Relaxed point defects in Sm4PtPdCd2O12 (P-1)

Each is one defect in a periodic cell, named by the atoms that it adds and removes. Nearby atoms may have rearranged, and its site needn't be the most stable one. Unless it was free, the lattice is the bulk crystal's, which may come from another functional.

One interstitial Pt atom (Cd8O48Pd4Pt5Sm16, charge +4), loosely relaxed in r2SCAN:
81
Lattice="10.978 0 0.0015 5.4699 -5.9106 -7.9336 5.4616 5.9355 -7.9336" pbc="T T T"
O 15.353 -0.33 -14.199
O 10.409 -0.305 -13.982
Sm 19.207 0.275 -14.04
Sm 13.16 0.4 -13.931
Pt 16.103 1.2 -13.136
O 18.221 -1.311 -12.678
O 12.699 -1.24 -12.377
O 12.053 1.898 -12.354
O 17.422 1.975 -11.999
Pd 13.626 -2.948 -11.857
Pd 19.14 -2.913 -11.926
Cd 10.898 0.011 -11.817
O 15.301 -1.961 -11.474
O 14.832 1.202 -11.513
O 9.759 -1.826 -11.382
O 9.087 1.26 -11.35
Cd 16.874 -0.593 -11.219
O 7.335 -2.452 -10.127
O 13.114 3.208 -10.109
O 7.527 3.354 -10.078
Sm 10.808 -3.349 -10.025
O 13.011 -2.61 -9.957
Sm 10.858 2.603 -10.035
Sm 16.196 -3.442 -9.888
Sm 13.854 -0.413 -9.941
Sm 16.327 2.62 -9.908
O 11.735 0.393 -9.785
Sm 8.558 -0.358 -9.726
O 17.408 0.54 -9.575
O 9.921 4.337 -8.781
O 9.312 -4.737 -8.609
O 15.565 -1.617 -8.579
O 14.915 1.108 -8.481
O 9.492 1.273 -8.474
O 15.432 4.262 -8.53
O 14.657 -4.895 -8.357
O 10.142 -1.7 -8.395
Cd 8.144 -2.963 -8.026
Cd 8.205 2.982 -7.974
Cd 13.733 -2.891 -7.885
Pt 5.546 0.034 -7.866
Pt 11.032 0.115 -7.941
Cd 13.708 2.957 -7.939
O 7.056 4.857 -7.599
O 12.676 -0.977 -7.452
O 12.424 4.784 -7.485
O 6.288 -4.145 -7.442
O 7.213 -1.035 -7.381
O 11.934 1.783 -7.357
O 6.464 1.698 -7.215
O 11.73 -4.411 -6.917
Sm 11.128 -2.14 -6.065
O 10.208 -0.109 -6.106
O 4.766 -0.345 -6.046
O 8.991 -3.466 -5.906
O 14.337 -3.396 -5.85
Sm 5.534 -2.527 -5.889
Sm 13.637 0.522 -5.902
Sm 5.635 3.361 -5.884
Sm 11.007 3.36 -5.936
Sm 8.015 0.489 -5.81
O 8.792 2.703 -5.808
O 14.448 2.705 -5.817
O 12.782 -1.213 -4.543
O 12.055 1.928 -4.464
O 7.283 -1.301 -4.428
O 6.482 1.932 -4.276
Pd 8.283 -3.001 -4.03
Pd 13.687 -2.965 -3.996
Cd 10.942 0.071 -3.989
Cd 5.433 -0.026 -3.905
O 4.4 -2.003 -3.723
O 9.925 -1.921 -3.659
O 9.074 1.23 -3.45
O 3.615 1.263 -3.497
Sm 2.761 -0.376 -2.062
Sm 8.347 -0.478 -2.044
O 11.574 0.323 -1.902
O 6.236 0.372 -1.815
Pt 5.365 -0.022 -0.076
Pt 10.919 0 -0.043

One interstitial Pt atom (Cd8O48Pd4Pt5Sm16, charge +2), loosely relaxed in r2SCAN:
81
Lattice="10.978 0 0.0015 5.4699 -5.9106 -7.9336 5.4616 5.9355 -7.9336" pbc="T T T"
O 9.961 -0.424 -14.095
O 15.91 -0.296 -13.997
Sm 18.833 0.433 -13.932
Sm 13.664 0.291 -13.798
O 18.141 -1.321 -12.629
O 12.657 -1.16 -12.283
O 17.513 1.917 -12.262
O 12.077 1.823 -12.189
Cd 10.747 0.04 -12.069
Pd 13.745 2.893 -11.863
Pd 8.2 2.964 -11.873
Pd 13.622 -2.846 -11.845
Cd 16.46 -0.071 -11.789
O 9.774 -1.894 -11.364
O 9.094 1.296 -11.287
O 15.072 -1.661 -11.183
O 14.66 1.273 -11.198
O 7.318 -2.414 -10.182
Sm 16.135 -3.311 -10.104
O 12.996 3.314 -10.073
O 12.898 -2.659 -10.006
Sm 16.382 2.563 -9.987
O 7.537 3.356 -10.032
Sm 13.488 -0.334 -9.947
Sm 10.838 2.498 -9.938
Sm 10.738 -3.354 -9.772
Sm 8.385 -0.326 -9.784
O 11.273 0.157 -9.842
O 17.178 0.379 -9.754
O 15.463 4.317 -8.731
O 14.889 -4.784 -8.557
Cd 7.651 -3.626 -8.498
O 10.055 4.174 -8.471
O 9.278 -4.982 -8.316
O 9.382 1.271 -8.275
O 15.948 -1.97 -8.192
O 9.761 -1.768 -8.193
O 14.587 0.712 -8.239
Cd 13.813 -2.921 -7.971
Cd 13.896 2.898 -8.019
Pt 5.466 0.024 -7.898
Pt 10.895 -0.003 -7.874
Cd 8.068 3.014 -7.904
Pt 5.433 5.897 -7.893
O 12.702 4.875 -7.668
O 7.423 -0.348 -7.57
O 11.973 1.675 -7.598
O 5.985 1.97 -7.608
O 11.877 -4.163 -7.461
O 12.506 -1.18 -7.502
O 6.958 4.773 -7.211
O 6.408 -4.465 -6.969
Pt 8.333 -1.862 -6.669
Sm 11.202 3.38 -6.152
O 4.719 -0.387 -6.057
Sm 13.51 0.394 -6.047
O 10.542 -0.15 -5.899
Sm 5.487 3.377 -5.857
O 14.26 -3.353 -5.816
Sm 5.435 -2.664 -5.828
Sm 11.234 -2.495 -5.846
Sm 8.432 0.774 -5.767
O 14.329 2.564 -5.837
O 8.965 2.974 -5.769
O 9.102 -3.453 -5.72
O 7.342 -1.468 -4.909
O 6.665 1.892 -4.562
O 12.866 -1.237 -4.481
O 11.969 1.955 -4.445
Cd 5.48 0.093 -4.099
Pd 13.638 2.989 -3.993
Cd 11.134 -0.034 -3.716
O 4.451 -1.936 -3.565
O 9.911 -1.883 -3.605
O 9.123 1.262 -3.491
O 3.663 1.371 -3.291
Sm 3.091 -0.509 -2.077
Sm 8.314 -0.41 -1.954
O 6.088 0.333 -1.977
O 11.932 0.488 -1.678
Pt 5.529 -0.025 -0.048

O in place of one Sm atom (Cd8O49Pd4Pt4Sm15, charge -1), loosely relaxed in r2SCAN:
80
Lattice="10.978 0 0.0015 5.4699 -5.9106 -7.9336 5.4616 5.9355 -7.9336" pbc="T T T"
Pt 10.954 0.059 -15.766
O 16.235 -0.394 -14.068
O 10.086 -0.304 -13.988
O 13.24 -0.602 -13.881
Sm 18.846 0.413 -13.704
O 12.699 -1.318 -12.737
O 18.201 -1.249 -12.184
O 17.426 1.965 -12.235
O 11.865 2.104 -12.213
Cd 15.847 0.285 -12.124
Cd 10.999 0.1 -12.015
Pd 8.211 -2.963 -11.869
O 9.927 -1.92 -11.628
O 15.269 -1.805 -11.387
O 9.044 1.24 -11.394
O 14.487 1.47 -10.916
O 12.888 -2.532 -10.19
Sm 10.699 2.527 -10.059
O 12.757 3.517 -10.105
Sm 10.717 -3.309 -9.98
O 7.608 3.36 -9.977
Sm 16.462 -3.341 -9.887
O 7.768 -2.789 -9.93
Sm 8.193 -0.494 -9.904
O 16.986 0.282 -9.889
Sm 16.443 2.564 -9.887
O 11.646 0.347 -9.831
Sm 13.835 -0.418 -9.75
O 10.066 4.309 -8.675
O 9.462 -4.833 -8.603
O 14.935 -4.816 -8.488
O 9.999 -1.729 -8.471
O 15.482 -1.723 -8.429
O 9.256 1.038 -8.412
O 15.636 4.126 -8.311
Cd 13.672 -3.041 -8.055
O 14.702 1.022 -8.134
Cd 13.584 2.921 -8.149
Pt 10.939 -0.008 -7.952
Pt 16.438 0.01 -7.96
Cd 8.377 3.059 -7.858
O 7.171 -1.062 -7.714
Cd 8.275 -3.248 -7.612
O 12.815 4.972 -7.61
O 6.205 -4.018 -7.523
O 12.631 -1.06 -7.526
O 6.4 1.79 -7.546
O 11.951 -4.207 -7.341
O 11.867 1.689 -7.333
O 7.056 4.811 -7.155
Sm 8.085 0.419 -6.161
O 10.256 -0.351 -6.067
O 4.829 -0.275 -6.065
Sm 13.604 0.423 -5.967
Sm 5.282 3.279 -6.008
Sm 5.486 -2.538 -5.937
Sm 11.144 -2.52 -5.947
O 14.068 2.731 -5.894
O 14.266 -3.299 -5.838
O 9.12 2.556 -5.821
Sm 11.261 3.357 -5.82
O 9.124 -3.397 -5.597
O 7.335 -1.291 -4.778
O 6.692 1.871 -4.7
O 12.739 -1.221 -4.502
O 12.027 1.914 -4.191
Pd 8.266 2.955 -4.057
Pd 13.667 -2.941 -3.963
Cd 5.664 -0.014 -3.988
Pd 8.163 -2.911 -3.914
Cd 10.901 -0.002 -3.929
O 4.346 -1.852 -3.635
O 3.742 1.213 -3.649
O 9.79 -1.84 -3.322
O 9.18 1.364 -3.302
Sm 2.954 -0.355 -2.132
O 6.295 0.498 -1.962
Sm 8.408 -0.397 -1.903
O 11.756 0.287 -1.775
Pt 5.625 0.022 -0.105

O in place of one Sm atom (Cd8O49Pd4Pt4Sm15, charge -3), loosely relaxed in r2SCAN:
80
Lattice="10.978 0 0.0015 5.4699 -5.9106 -7.9336 5.4616 5.9355 -7.9336" pbc="T T T"
O 10.117 -0.431 -14.083
O 15.781 -0.249 -13.945
Sm 19.032 0.537 -13.871
Sm 13.595 0.495 -13.832
O 18.252 -1.204 -12.554
O 12.762 -1.133 -12.327
O 17.4 2.028 -12.257
O 12.036 2.031 -12.191
Cd 10.867 0.166 -12.036
Pd 8.197 -2.879 -11.893
Pd 13.688 -2.896 -11.882
Pd 13.757 2.991 -11.866
Cd 16.522 0.005 -11.807
Pd 19.054 3.046 -11.744
O 15.404 -1.901 -11.564
O 9.868 -1.825 -11.464
O 14.612 1.206 -11.431
O 9.017 1.286 -11.361
Sm 10.829 -3.461 -10.042
Sm 16.344 -3.358 -10.017
O 12.999 -2.593 -10.027
O 7.508 -2.52 -10.038
Sm 13.776 -0.371 -9.981
Sm 16.267 2.582 -9.982
O 13.096 3.256 -9.982
Sm 10.889 2.596 -9.917
O 7.432 3.42 -9.91
Sm 8.47 -0.389 -9.8
O 11.631 0.355 -9.802
O 17.323 0.493 -9.789
O 15.551 -1.559 -8.772
O 15.48 4.295 -8.668
O 14.916 -4.795 -8.632
O 10.077 -1.721 -8.458
O 14.839 1.103 -8.485
O 9.444 1.227 -8.466
O 10.097 4.215 -8.383
O 9.325 -4.803 -8.347
Cd 13.87 -2.885 -7.997
Pt 5.536 0.056 -7.986
Pt 10.998 -5.864 -7.895
Cd 8.068 -2.904 -7.853
Pt 10.989 0.046 -7.897
Cd 8.187 2.988 -7.903
Cd 13.786 3.021 -7.859
O 7.31 -0.841 -7.571
O 12.7 4.966 -7.519
O 11.98 -4.152 -7.373
O 12.627 -1.041 -7.361
O 11.962 1.738 -7.301
O 7.053 4.811 -7.263
O 6.523 -4.342 -7.212
O 6.394 1.736 -7.234
O 4.801 -0.321 -6.164
O 4.24 -3.657 -6.11
Sm 11.086 -2.453 -5.952
O 10.207 -0.251 -6.049
Sm 11.057 3.43 -5.922
O 8.945 -3.236 -5.807
Sm 13.717 0.423 -5.838
Sm 7.948 0.477 -5.758
O 14.438 2.633 -5.791
O 8.884 2.665 -5.805
Sm 5.633 3.397 -5.801
O 13.958 -2.988 -5.721
Cd 5.619 -2.111 -5.275
O 12.786 -1.134 -4.367
O 12.031 1.989 -4.353
O 7.449 -1.177 -4.285
O 6.562 1.966 -4.275
Cd 10.965 0.043 -3.901
O 9.981 -1.918 -3.625
O 9.119 1.268 -3.486
O 4.286 -1.896 -3.376
O 3.638 1.342 -3.438
Sm 3.07 -0.362 -2.036
Sm 8.217 -0.393 -2.024
O 6.079 0.283 -1.864
O 11.858 0.408 -1.819
Pt 0.041 -0.006 -0.018

O in place of one Sm atom (Cd8O49Pd4Pt4Sm15, charge -2, atomic moments summing to 0.9 μB), loosely relaxed in r2SCAN:
80
Lattice="10.978 0 0.0015 5.4699 -5.9106 -7.9336 5.4616 5.9355 -7.9336" pbc="T T T"
O 10.117 -0.424 -14.092
O 15.8 -0.253 -13.939
Sm 19.019 0.54 -13.85
Sm 13.637 0.463 -13.801
O 18.247 -1.208 -12.545
O 12.76 -1.135 -12.322
O 17.4 2.032 -12.251
O 12.047 2.021 -12.225
Cd 10.868 0.163 -12.028
Pd 8.194 -2.879 -11.89
Pd 13.686 -2.896 -11.882
Pd 13.76 2.987 -11.874
Cd 16.528 0.005 -11.795
Pd 19.058 3.043 -11.743
O 15.397 -1.892 -11.565
O 9.866 -1.824 -11.472
O 14.613 1.199 -11.441
O 9.012 1.277 -11.371
Sm 10.827 -3.45 -10.047
Sm 16.341 -3.347 -10.038
O 13.004 -2.598 -10.025
O 7.512 -2.533 -10.028
Sm 13.773 -0.37 -9.975
Sm 16.272 2.58 -9.984
O 13.11 3.263 -9.986
Sm 10.894 2.596 -9.91
O 7.43 3.418 -9.91
Sm 8.468 -0.388 -9.801
O 11.63 0.359 -9.805
O 17.319 0.493 -9.779
O 15.559 -1.563 -8.764
O 15.505 4.339 -8.654
O 14.925 -4.801 -8.626
O 10.078 -1.716 -8.465
O 14.844 1.112 -8.488
O 9.445 1.228 -8.467
O 9.314 -4.801 -8.351
O 10.086 4.223 -8.385
Cd 13.862 -2.885 -7.999
Pt 5.532 0.054 -7.984
Pt 10.99 -5.862 -7.892
Pt 10.991 0.045 -7.899
Cd 8.183 2.989 -7.904
Cd 13.782 3.026 -7.865
Cd 8.095 -2.889 -7.848
O 7.297 -0.85 -7.565
O 12.689 4.968 -7.514
O 11.981 -4.156 -7.362
O 12.629 -1.043 -7.358
O 6.515 -4.388 -7.26
O 11.966 1.737 -7.302
O 7.032 4.816 -7.258
O 6.385 1.738 -7.24
O 4.804 -0.309 -6.168
O 4.246 -3.662 -6.109
O 10.208 -0.255 -6.053
Sm 11.087 -2.45 -5.948
Sm 11.058 3.42 -5.922
O 8.942 -3.258 -5.814
Sm 13.708 0.43 -5.839
Sm 7.955 0.479 -5.766
O 14.425 2.647 -5.795
O 8.877 2.675 -5.808
Sm 5.626 3.385 -5.786
O 13.977 -2.976 -5.722
Cd 5.61 -2.09 -5.254
O 12.794 -1.13 -4.355
O 7.453 -1.18 -4.288
O 6.566 1.959 -4.27
O 12.029 1.986 -4.346
Cd 10.964 0.039 -3.908
O 9.977 -1.921 -3.619
O 9.122 1.27 -3.488
O 4.291 -1.904 -3.372
O 3.645 1.345 -3.448
Sm 3.077 -0.366 -2.055
Sm 8.194 -0.38 -2.047
O 6.061 0.283 -1.862
O 11.844 0.399 -1.81
Pt 0.036 0.004 -0.014

O in place of one Cd atom (Cd7O49Pd4Pt4Sm16, charge -2), loosely relaxed in r2SCAN:
80
Lattice="10.978 0 0.0015 5.4699 -5.9106 -7.9336 5.4616 5.9355 -7.9336" pbc="T T T"
Pt 16.418 0.009 -15.782
O 9.96 -0.408 -14.392
O 15.662 -0.257 -13.918
Sm 18.924 0.506 -13.674
Sm 13.301 0.454 -13.622
O 10.746 -0.03 -13.213
O 18.321 -1.21 -12.313
O 17.473 1.937 -12.294
O 12.881 -1.269 -12.162
O 12.019 1.998 -12.162
Pd 13.687 2.993 -11.86
O 15.498 -2.054 -11.658
Cd 16.412 -0.059 -11.746
O 9.884 -2.005 -11.394
O 14.558 1.217 -11.383
O 9.041 1.402 -11.27
Sm 8.618 -0.437 -10.061
O 7.406 3.452 -10.073
Sm 16.366 -3.33 -10.017
O 13.139 -2.736 -9.971
O 7.542 -2.58 -10.024
Sm 10.866 2.45 -10.021
Sm 16.264 2.505 -10.018
O 13.04 3.291 -9.983
Sm 10.911 -3.411 -9.888
Sm 13.576 -0.413 -9.917
O 11.4 0.23 -9.85
O 17.332 0.405 -9.723
O 15.49 4.344 -8.829
O 14.929 -4.765 -8.726
O 15.512 -1.613 -8.7
O 14.834 1.133 -8.507
O 9.4 -4.771 -8.427
O 10.08 -1.79 -8.367
O 10.022 4.162 -8.43
O 9.181 0.955 -8.247
Cd 8.055 2.931 -7.977
Cd 8.145 -2.974 -7.936
Cd 13.836 -2.954 -7.871
Pt 5.47 0.02 -7.925
Pt 10.939 -0.002 -7.919
Cd 13.829 3.09 -7.869
O 12.704 -0.976 -7.667
O 11.874 1.767 -7.475
O 6.355 -4.224 -7.287
O 11.956 -4.232 -7.288
O 6.998 -1.148 -7.259
O 7.026 4.845 -7.309
O 12.577 4.854 -7.267
O 6.365 1.685 -7.132
O 4.626 -0.424 -6.129
O 10.342 -0.308 -6.014
Sm 8.166 0.428 -5.956
Sm 13.5 0.484 -6.046
Sm 11.006 3.41 -5.961
Sm 10.978 -2.55 -5.921
O 8.828 2.67 -5.856
O 8.803 -3.291 -5.81
O 14.436 -3.322 -5.79
Sm 5.625 -2.565 -5.814
O 14.489 2.617 -5.785
Sm 5.656 3.575 -5.55
O 12.757 -1.268 -4.718
O 12.086 1.911 -4.499
O 7.315 -1.187 -4.391
O 6.556 1.941 -4.184
Cd 5.431 0.056 -4.099
Pd 13.665 -2.897 -3.958
Cd 11.107 -0.047 -3.868
Pd 2.758 2.93 -3.942
Pd 8.295 2.9 -3.934
O 9.97 -1.97 -3.679
O 9.168 1.095 -3.648
O 4.363 -1.867 -3.505
O 3.669 1.226 -3.406
Sm 8.299 -0.396 -2.132
Sm 3.069 -0.43 -1.918
O 11.949 0.466 -1.872
O 6.139 0.249 -1.827
Pt 11.007 0.016 -0.156

O in place of one Cd atom (Cd7O49Pd4Pt4Sm16, charge -4), loosely relaxed in r2SCAN:
80
Lattice="10.978 0 0.0015 5.4699 -5.9106 -7.9336 5.4616 5.9355 -7.9336" pbc="T T T"
Pt 21.822 0.025 -15.827
O 15.69 -0.318 -14.084
O 10.228 -0.339 -13.946
Sm 19.104 0.52 -13.82
O 18.146 -1.298 -12.736
O 12.639 -1.307 -12.498
O 17.516 1.937 -12.45
O 11.96 2.029 -12.194
Pd 13.578 -2.923 -11.852
Cd 16.444 -0.038 -11.923
Cd 10.937 -0.105 -11.811
Pd 13.695 2.983 -11.791
O 9.148 1.29 -11.529
O 15.198 -1.846 -11.342
O 14.706 1.319 -11.219
O 9.638 -1.849 -11.136
O 17.99 -2.522 -10.409
Sm 10.821 2.477 -10.059
O 7.526 3.249 -10.078
O 12.846 -2.562 -10.025
Sm 13.882 -0.399 -9.87
Sm 16.345 2.454 -9.933
O 12.986 3.298 -9.942
Sm 16.127 -3.344 -9.774
O 17.192 0.276 -9.762
O 11.77 0.4 -9.771
Sm 10.529 -3.518 -9.669
Sm 8.303 -1.081 -9.25
O 8.642 -3.254 -8.475
O 15.439 -1.643 -8.404
O 9.352 1.025 -8.417
O 14.876 1.145 -8.403
O 15.65 4.102 -8.422
O 14.666 -4.848 -8.26
O 10.366 -1.642 -8.265
O 10.449 3.876 -8.275
Cd 8.344 3.012 -8.002
Pt 11.123 5.746 -7.973
Cd 13.524 -2.933 -7.94
Pt 5.49 0.028 -7.885
Pt 11.102 0.121 -7.895
Cd 13.76 3.023 -7.829
O 7.139 4.947 -7.626
O 11.665 -4.167 -7.472
O 12.816 -0.875 -7.506
O 12.95 5.038 -7.542
O 6.113 -4.095 -7.45
O 6.53 1.704 -7.394
O 7.054 -1.1 -7.289
O 12.045 1.817 -7.277
Sm 8.275 -4.839 -6.955
O 10.235 -0.202 -6.08
Sm 10.969 -2.441 -5.983
O 4.825 -0.28 -5.986
Sm 5.774 3.437 -6.04
Sm 10.979 3.369 -5.956
O 14.396 -3.17 -5.881
Sm 5.657 -2.496 -5.88
Sm 8.016 0.458 -5.874
Sm 13.647 0.531 -5.911
O 8.829 2.646 -5.792
O 14.632 2.66 -5.758
O 8.907 -3.122 -5.685
O 12.102 1.836 -4.598
O 12.724 -1.174 -4.506
O 6.557 1.865 -4.505
O 7.323 -1.21 -4.383
Pd 13.703 -2.947 -4.027
Cd 10.848 0.108 -4.022
Pd 13.624 3.016 -4.033
Cd 5.456 0.05 -3.849
O 4.332 -1.853 -3.499
O 3.541 1.27 -3.456
O 9.915 -1.894 -3.448
O 9.091 1.298 -3.313
Sm 2.532 -0.44 -2.265
Sm 8.45 -0.49 -1.913
O 6.363 0.303 -1.871
O 11.438 0.341 -1.875
O 3.97 0.351 -0.829

O in place of one Cd atom (Cd7O49Pd4Pt4Sm16, charge -3, atomic moments summing to 0.9 μB), loosely relaxed in r2SCAN:
80
Lattice="10.978 0 0.0015 5.4699 -5.9106 -7.9336 5.4616 5.9355 -7.9336" pbc="T T T"
Pt 21.844 0.017 -15.838
O 15.667 -0.317 -14.069
O 10.244 -0.32 -13.953
Sm 19.099 0.486 -13.804
O 18.134 -1.297 -12.655
O 12.681 -1.289 -12.504
O 17.531 1.916 -12.453
O 11.967 2.023 -12.234
Pd 13.604 -2.927 -11.858
Cd 16.402 -0.002 -11.931
Cd 10.973 -0.058 -11.839
Pd 13.694 2.989 -11.797
O 15.23 -1.852 -11.351
O 9.116 1.241 -11.444
O 9.673 -1.846 -11.196
O 14.684 1.328 -11.19
O 7.127 -2.641 -10.316
O 7.499 3.24 -10.074
O 12.868 -2.578 -10.024
Sm 10.821 2.491 -10.031
O 12.962 3.327 -9.962
Sm 13.868 -0.413 -9.865
Sm 16.322 2.472 -9.891
Sm 16.155 -3.357 -9.789
O 17.168 0.278 -9.781
O 11.75 0.39 -9.759
Sm 10.613 -3.475 -9.745
Sm 8.299 -0.903 -9.424
O 8.724 -3.021 -8.39
O 15.448 -1.664 -8.401
O 9.326 1.036 -8.38
O 14.812 1.115 -8.362
O 15.603 4.127 -8.413
O 14.689 -4.86 -8.262
O 10.363 -1.676 -8.326
O 10.357 3.947 -8.319
Cd 8.316 3.015 -7.985
Pt 11.054 5.801 -7.976
Cd 13.558 -2.947 -7.913
Pt 5.475 0.029 -7.897
Pt 11.063 0.099 -7.888
Cd 13.718 3.019 -7.856
O 7.136 4.918 -7.594
O 11.683 -4.158 -7.462
O 6.224 -4.123 -7.491
O 12.758 -0.918 -7.472
O 12.833 5.012 -7.498
O 7.079 -1.065 -7.39
O 6.48 1.73 -7.416
O 11.976 1.804 -7.313
Sm 8.292 -4.966 -6.792
O 10.212 -0.249 -6.079
Sm 11.012 -2.46 -5.973
O 4.837 -0.293 -5.999
Sm 5.742 3.437 -6.012
Sm 11.001 3.385 -5.967
Sm 5.698 -2.494 -5.95
Sm 8.011 0.453 -5.922
Sm 13.66 0.516 -5.934
O 14.444 -3.22 -5.848
O 8.853 2.635 -5.789
O 14.585 2.676 -5.789
O 8.934 -3.167 -5.675
O 12.109 1.834 -4.607
O 12.743 -1.2 -4.513
O 6.554 1.876 -4.48
O 7.321 -1.227 -4.445
Pd 13.712 -2.974 -4.007
Cd 10.862 0.096 -4.03
Pd 13.639 2.99 -4.031
Cd 5.474 0.012 -3.865
O 4.324 -1.865 -3.467
O 3.575 1.259 -3.47
O 9.904 -1.894 -3.433
O 9.105 1.293 -3.312
Sm 2.576 -0.462 -2.25
Sm 8.444 -0.475 -1.914
O 6.336 0.313 -1.863
O 11.465 0.315 -1.886
O 3.897 0.536 -0.795

O in place of one Pd atom (Cd8O49Pd3Pt4Sm16, charge -4), loosely relaxed in r2SCAN:
80
Lattice="10.978 0 0.0015 5.4699 -5.9106 -7.9336 5.4616 5.9355 -7.9336" pbc="T T T"
O 10.011 -0.393 -14.104
O 16.093 -0.198 -13.896
Sm 18.824 0.489 -13.801
Sm 13.946 0.419 -13.569
O 12.716 2.143 -12.662
O 18.234 -1.393 -12.587
O 17.425 2.018 -12.394
O 12.698 -1.133 -12.223
Cd 10.662 -0.033 -11.961
O 11.403 1.973 -11.978
Pd 8.213 -2.963 -11.864
Pd 13.671 -2.91 -11.912
Pd 19.134 2.971 -11.875
O 15.475 -2.077 -11.722
Cd 16.709 -0.221 -11.543
O 14.821 0.829 -11.364
O 8.713 1.055 -11.43
O 9.734 -1.861 -11.182
Sm 15.949 2.554 -10.266
O 7.323 -2.535 -10.096
O 7.28 3.419 -10.125
Sm 16.156 -3.444 -9.964
O 13.203 -2.711 -9.973
Sm 10.933 -3.412 -9.85
Sm 13.684 -0.402 -9.906
O 13.35 3.228 -9.856
O 11.507 0.385 -9.844
Sm 11.212 2.716 -9.755
Sm 8.41 -0.447 -9.684
O 17.351 0.628 -9.618
O 15.5 -1.539 -8.803
O 14.759 -5.05 -8.724
O 9.437 -4.825 -8.521
O 10.063 -1.719 -8.368
O 14.767 1.084 -8.361
O 15.986 4.009 -8.37
O 9.994 4.184 -8.326
O 9.296 1.129 -8.249
Cd 7.951 2.941 -8.114
Cd 8.003 -3.18 -8.028
Pt 16.453 -5.896 -7.95
Pt 5.478 0.03 -7.924
Pt 10.986 0.049 -7.941
Pt 11.014 5.921 -7.935
Cd 13.934 -2.986 -7.844
Cd 14.002 3.196 -7.739
O 5.922 -3.938 -7.558
O 12.655 -1.061 -7.612
O 11.969 -4.158 -7.486
O 7.188 -1.044 -7.499
O 11.935 1.808 -7.494
O 12.566 4.779 -7.376
O 7.194 5.084 -7.261
O 6.435 1.578 -7.041
O 9.045 -3.424 -6.153
O 4.569 -0.5 -6.195
Sm 13.503 0.481 -6.12
Sm 10.929 -2.499 -5.987
O 10.453 -0.204 -6.033
Sm 11.002 3.384 -5.969
Sm 5.796 3.504 -5.951
Sm 8.239 0.457 -5.946
O 8.668 2.823 -5.922
O 14.493 -3.372 -5.76
Sm 5.717 -2.479 -5.746
O 14.636 2.543 -5.69
O 12.171 1.85 -4.58
O 13.07 -1.12 -4.503
O 7.119 -0.865 -4.525
Cd 5.277 0.223 -4.211
O 6.405 2.159 -4.156
Cd 11.223 -0.037 -3.848
O 9.944 -1.727 -3.703
O 9.18 1.252 -3.718
O 4.363 -1.948 -3.349
O 3.687 1.348 -3.231
Sm 8.235 -0.563 -2.487
Sm 3.037 -0.485 -1.988
O 6.07 0.139 -1.946
O 11.902 0.456 -1.773

Sm in place of one O atom (Cd8O47Pd4Pt4Sm17, charge +1), loosely relaxed in r2SCAN:
80
Lattice="10.978 0 0.0015 5.4699 -5.9106 -7.9336 5.4616 5.9355 -7.9336" pbc="T T T"
Sm 13.874 -0.1 -14.355
O 9.967 -0.455 -14.03
O 16.092 -0.342 -13.909
Sm 18.819 0.339 -13.75
O 18.148 -1.252 -12.187
O 13.042 -0.615 -12.185
O 17.562 1.94 -12.24
Cd 10.868 -0.122 -12.021
Pd 8.335 2.898 -11.964
Pd 13.677 -2.706 -11.884
Pd 19.08 -2.966 -11.813
Cd 16.358 0.053 -11.704
Sm 13.194 1.792 -11.616
O 9.772 -1.928 -11.48
O 9.203 1.182 -11.341
O 15.333 -1.833 -11.241
O 14.906 1.246 -10.586
O 7.845 3.306 -10.073
O 12.629 3.343 -10.112
Sm 16.322 -3.462 -9.984
Sm 10.784 -3.372 -10.001
O 12.937 -2.622 -10.035
Sm 16.535 2.741 -9.998
O 7.56 -2.747 -9.889
O 11.745 0.503 -9.899
Sm 8.322 -0.505 -9.792
O 17.285 0.47 -9.667
Sm 10.508 2.593 -9.735
Sm 13.89 -0.576 -9.552
O 14.903 -4.848 -8.689
O 15.358 4.187 -8.632
O 9.309 -4.862 -8.485
O 10.046 -1.762 -8.5
O 9.785 4.393 -8.475
O 15.639 -1.83 -8.335
O 9.277 1.085 -8.315
Cd 13.576 2.895 -8.173
Cd 13.654 -3.185 -8.002
Pt 10.962 -0.015 -7.98
O 14.627 0.965 -7.958
Pt 5.485 0.038 -7.878
Cd 8.062 2.973 -7.925
Pt 16.328 5.823 -7.88
Cd 8.157 -3.056 -7.778
O 7.235 -0.884 -7.551
O 12.612 -1.132 -7.509
O 12.594 4.83 -7.477
O 11.779 1.725 -7.377
O 11.91 -4.259 -7.289
O 6.322 1.747 -7.318
O 6.708 4.524 -7.187
O 6.428 -4.497 -7.008
Sm 5.408 -2.503 -6.15
O 10.299 -0.353 -6.119
O 4.705 -0.324 -6.047
Sm 13.495 0.429 -5.98
Sm 5.154 3.199 -5.962
O 14.364 -3.476 -5.9
Sm 11.057 -2.619 -5.85
Sm 8.2 0.76 -5.95
O 13.907 2.752 -5.844
O 8.939 3.088 -5.841
Sm 11.263 3.372 -5.847
O 9.127 -3.999 -5.64
Pd 8.21 -2.201 -5.3
O 12.939 -1.275 -4.472
O 7.467 -0.596 -4.397
O 6.503 2.227 -4.426
O 11.952 1.874 -4.208
Cd 5.495 0.036 -4.037
Cd 10.977 -0.065 -3.93
O 4.679 -2.169 -3.795
O 9.995 -1.909 -3.584
O 3.685 1.248 -3.613
O 9.13 1.437 -3.613
Sm 8.299 -0.528 -2.201
Sm 2.906 -0.354 -2.197
O 6.123 0.34 -1.898
O 11.786 0.206 -1.735
Pt 5.524 0.005 -0.011
